Relaxed crystal structures

TcF6 (R-3m), relaxed in r2SCAN+rVV10:
{"group": "R-3m", "cell": {"a": 9.545, "c": 4.626}, "sites": [["Tc", "3a", 0, 0, 0], ["F", "18h", 0.0912, 0.9088, 0.222]]}

RbTcF5 (P4/mmm), relaxed in r2SCAN+rVV10:
{"group": "P4/mmm", "cell": {"a": 5.662, "c": 3.957}, "sites": [["Tc", "1a", 0, 0, 0], ["Rb", "1d", 0.5, 0.5, 0.5], ["F", "1b", 0, 0, 0.5], ["F", "4j", 0.2392, 0.2392, 0]]}

TcF4 (Cmce), relaxed in r2SCAN+rVV10:
{"group": "Cmce", "cell": {"a": 5.653, "b": 9.357, "c": 4.689}, "sites": [["Tc", "4a", 0, 0, 0], ["F", "8e", 0.25, 0.0811, 0.25], ["F", "8f", 0, 0.16, 0.7595]]}

KTcF6 (R-3), relaxed in r2SCAN+rVV10:
{"group": "R-3", "cell": {"a": 7.306, "c": 7.225}, "sites": [["Tc", "3a", 0, 0, 0], ["K", "3b", 0, 0, 0.5], ["F", "18f", 0.1699, 0.9397, 0.154]]}

AgTcF7 (C2/c), relaxed in r2SCAN+rVV10:
{"group": "C2/c", "cell": {"a": 13.29, "b": 6.324, "c": 7.753, "beta": 119.57}, "sites": [["Ag", "4a", 0, 0, 0], ["Tc", "4c", 0.25, 0.25, 0], ["F", "4e", 0, 0.0949, 0.25], ["F", "8f", 0.1217, 0.2605, 0.0491], ["F", "8f", 0.1466, 0.2613, 0.7288], ["F", "8f", 0.2394, 0.0388, 0.492]]}

AgTcF7 (Pc), relaxed in r2SCAN+rVV10:
{"group": "Pc", "cell": {"a": 7.435, "b": 9.057, "c": 10.24, "beta": 131.12}, "sites": [["Ag", "2a", 0, 0.246, 0], ["Ag", "2a", 0.4947, 0.2477, 0.994], ["Tc", "2a", 0.1916, 0.0961, 0.4375], ["Tc", "2a", 0.791, 0.4096, 0.557], ["F", "2a", 0.0816, 0.0117, 0.0367], ["F", "2a", 0.1074, 0.3828, 0.7542], ["F", "2a", 0.1715, 0.0858, 0.8326], ["F", "2a", 0.2219, 0.2627, 0.5493], ["F", "2a", 0.2794, 0.2051, 0.3303], ["F", "2a", 0.3328, 0.2947, 0.0897], ["F", "2a", 0.4955, 0.0287, 0.6142], ["F", "2a", 0.5022, 0.4821, 0.3664], ["F", "2a", 0.6607, 0.2002, 0.9013], ["F", "2a", 0.6952, 0.3069, 0.6579], ["F", "2a", 0.7747, 0.2367, 0.4551], ["F", "2a", 0.804, 0.4095, 0.1631], ["F", "2a", 0.877, 0.1192, 0.2375], ["F", "2a", 0.9234, 0.4839, 0.9743]]}

AgTcF7 (P-1), relaxed in r2SCAN+rVV10:
{"group": "P-1", "cell": {"a": 5.51, "b": 6.453, "c": 7.462, "alpha": 90.73, "beta": 99.02, "gamma": 103.77}, "sites": [["Ag", "1a", 0, 0, 0], ["Ag", "1b", 0, 0, 0.5], ["Tc", "2i", 0.3727, 0.7051, 0.2599], ["F", "2i", 0.0512, 0.6959, 0.1099], ["F", "2i", 0.0781, 0.9072, 0.7578], ["F", "2i", 0.21, 0.6723, 0.4601], ["F", "2i", 0.3084, 0.284, 0.5875], ["F", "2i", 0.3316, 0.4187, 0.2209], ["F", "2i", 0.4068, 0.9972, 0.3], ["F", "2i", 0.4693, 0.2287, 0.9402]]}

AgTcF7 (P-1), relaxed in r2SCAN+rVV10:
{"group": "P-1", "cell": {"a": 5.466, "b": 6.562, "c": 7.254, "alpha": 89.62, "beta": 97.6, "gamma": 103.85}, "sites": [["Ag", "1a", 0, 0, 0], ["Ag", "1b", 0, 0, 0.5], ["Tc", "2i", 0.3701, 0.7065, 0.2621], ["F", "2i", 0.0426, 0.7003, 0.1155], ["F", "2i", 0.0867, 0.8908, 0.7589], ["F", "2i", 0.2108, 0.661, 0.4723], ["F", "2i", 0.3027, 0.2742, 0.5891], ["F", "2i", 0.3421, 0.4284, 0.218], ["F", "2i", 0.3891, 0.9921, 0.3071], ["F", "2i", 0.4715, 0.2109, 0.9459]]}

AuTcF7 (P-1), relaxed in r2SCAN+rVV10:
{"group": "P-1", "cell": {"a": 5.614, "b": 6.489, "c": 7.437, "alpha": 90.81, "beta": 100.57, "gamma": 104.32}, "sites": [["Au", "1a", 0, 0, 0], ["Au", "1b", 0, 0, 0.5], ["Tc", "2i", 0.3697, 0.7027, 0.2614], ["F", "2i", 0.0417, 0.6965, 0.1166], ["F", "2i", 0.0869, 0.9066, 0.7607], ["F", "2i", 0.226, 0.6638, 0.4664], ["F", "2i", 0.3033, 0.2858, 0.5912], ["F", "2i", 0.3233, 0.4158, 0.2183], ["F", "2i", 0.4118, 0.994, 0.3061], ["F", "2i", 0.4925, 0.2353, 0.9447]]}

RbTcF5 (P4/mmm), relaxed in HSE06+D3:
{"group": "P4/mmm", "cell": {"a": 5.709, "c": 3.95}, "sites": [["Tc", "1a", 0, 0, 0], ["Rb", "1d", 0.5, 0.5, 0.5], ["F", "1b", 0, 0, 0.5], ["F", "4j", 0.236, 0.236, 0]]}

AgTcF7 (P1), relaxed in r2SCAN+rVV10:
{"group": "P1", "cell": {"a": 4.945, "b": 4.969, "c": 5.009, "alpha": 90.97, "beta": 90.98, "gamma": 115.75}, "sites": [["Ag", "1a", 0, 0, 0], ["Tc", "1a", 0.6696, 0.3383, 0.5043], ["F", "1a", 0.3792, 0.0268, 0.689], ["F", "1a", 0.4023, 0.3846, 0.2454], ["F", "1a", 0.5232, 0.5847, 0.6634], ["F", "1a", 0.6035, 0.0548, 0.2144], ["F", "1a", 0.905, 0.5018, 0.8293], ["F", "1a", 0.9205, 0.1416, 0.5633], ["F", "1a", 0.9802, 0.6374, 0.3277]]}

AgTcF7 (P-1), relaxed in r2SCAN+rVV10:
{"group": "P-1", "cell": {"a": 5.682, "b": 6.3, "c": 7.883, "alpha": 92.03, "beta": 99.61, "gamma": 103.05}, "sites": [["Ag", "1a", 0, 0, 0], ["Ag", "1b", 0, 0, 0.5], ["Tc", "2i", 0.3968, 0.7087, 0.2507], ["F", "2i", 0.0365, 0.9428, 0.7534], ["F", "2i", 0.1134, 0.7065, 0.0766], ["F", "2i", 0.2036, 0.703, 0.4205], ["F", "2i", 0.3223, 0.2894, 0.5772], ["F", "2i", 0.3254, 0.4109, 0.2274], ["F", "2i", 0.4147, 0.271, 0.9204], ["F", "2i", 0.4608, 0.0095, 0.2759]]}
